Relaxed crystal structures

KBaIr4Sb4 (Cmmm), relaxed in r2SCAN+rVV10:
{"group": "Cmmm", "cell": {"a": 5.924, "b": 13.966, "c": 5.925}, "sites": [["K", "2a", 0, 0, 0], ["Ba", "2c", 0.5, 0, 0.5], ["Ir", "8m", 0.25, 0.25, 0.249], ["Sb", "4i", 0, 0.3604, 0], ["Sb", "4j", 0, 0.1407, 0.5]]}

KV3Sb5 (P6/mmm), relaxed in r2SCAN+rVV10:
{"group": "P6/mmm", "cell": {"a": 5.447, "c": 9.033}, "sites": [["K", "1a", 0, 0, 0], ["V", "3g", 0.5, 0, 0.5], ["Sb", "1b", 0, 0, 0.5], ["Sb", "4h", "1/3", "2/3", 0.7535]]}

KBaSb2O6 (Fm-3m), relaxed in r2SCAN+rVV10:
{"group": "Fm-3m", "cell": {"a": 8.195}, "sites": [["K", "4a", 0, 0, 0], ["Ba", "4b", 0.5, 0.5, 0.5], ["Sb", "8c", 0.25, 0.25, 0.25], ["O", "24d", 0, 0.25, 0.25]]}

KMgC3Sb (P-3m1), relaxed in r2SCAN+rVV10:
{"group": "P-3m1", "cell": {"a": 4.358, "c": 14.056}, "sites": [["C", "6g", 0.3333, 0, 0], ["K", "2c", 0, 0, 0.1986], ["Sb", "2d", "1/3", "2/3", 0.357], ["Mg", "2d", "1/3", "2/3", 0.5657]]}

KZnC3Sb (P-3m1), relaxed in r2SCAN+rVV10:
{"group": "P-3m1", "cell": {"a": 4.309, "c": 13.756}, "sites": [["C", "6g", 0.3334, 0, 0], ["K", "2c", 0, 0, 0.2019], ["Sb", "2d", "1/3", "2/3", 0.3667], ["Zn", "2d", "1/3", "2/3", 0.5654]]}

KSnC3Sb (P-3m1), relaxed in r2SCAN+rVV10:
{"group": "P-3m1", "cell": {"a": 4.308, "c": 15.358}, "sites": [["C", "6g", 0.3333, 0, 0], ["K", "2d", "1/3", "2/3", 0.1795], ["Sb", "2c", 0, 0, 0.3306], ["Sn", "2d", "1/3", "2/3", 0.5738]]}

K2PtC6Sb2 (P-3m1), relaxed in r2SCAN:
{"group": "P-3m1", "cell": {"a": 4.286, "c": 12.824}, "sites": [["C", "6g", 0.3333, 0, 0], ["K", "2c", 0, 0, 0.2168], ["Sb", "2d", "1/3", "2/3", 0.41], ["Pt", "1b", 0, 0, 0.5]]}

KPtC6Sb2 (P3m1), relaxed in r2SCAN:
{"group": "P3m1", "cell": {"a": 4.265, "c": 11.235}, "sites": [["C", "6e", 0.3333, -0.0001, 0], ["K", "1a", 0, 0, 0.25], ["Sb", "1b", "1/3", "2/3", 0.4689], ["Pt", "1a", 0, 0, 0.5696], ["Sb", "1c", "2/3", "1/3", 0.6707]]}

KPtC3Sb (P-3m1), relaxed in r2SCAN:
{"group": "P-3m1", "cell": {"a": 4.324, "c": 13.444}, "sites": [["C", "6g", 0.3333, 0, 0], ["K", "2c", 0, 0, 0.2031], ["Sb", "2d", "1/3", "2/3", 0.3747], ["Pt", "2d", "1/3", "2/3", 0.5698]]}

K2RhC6Sb2 (P-3m1), relaxed in r2SCAN+rVV10:
{"group": "P-3m1", "cell": {"a": 4.286, "c": 12.44}, "sites": [["C", "6g", 0.3334, 0, 0], ["K", "2c", 0, 0, 0.2202], ["Sb", "2d", "1/3", "2/3", 0.4164], ["Rh", "1b", 0, 0, 0.5]]}

K2ThC6Sb2 (P-3m1), relaxed in r2SCAN:
{"group": "P-3m1", "cell": {"a": 4.333, "c": 14.078}, "sites": [["C", "6g", 0.3333, 0, 0], ["K", "2d", "1/3", "2/3", 0.7972], ["Sb", "2d", "1/3", "2/3", 0.3629], ["Th", "1b", 0, 0, 0.5]]}

KPtC3Sb (P-3m1), relaxed in r2SCAN:
{"group": "P-3m1", "cell": {"a": 4.274, "c": 13.784}, "sites": [["C", "6g", 0.3333, 0, 0], ["K", "2d", "1/3", "2/3", 0.2016], ["Sb", "2c", 0, 0, 0.3796], ["Pt", "2d", "1/3", "2/3", 0.452]]}

K2PdC6Sb2 (P-3m1), relaxed in r2SCAN+rVV10:
{"group": "P-3m1", "cell": {"a": 4.288, "c": 12.64}, "sites": [["C", "6g", 0.3334, 0, 0], ["K", "2c", 0, 0, 0.2155], ["Sb", "2d", "1/3", "2/3", 0.4112], ["Pd", "1b", 0, 0, 0.5]]}
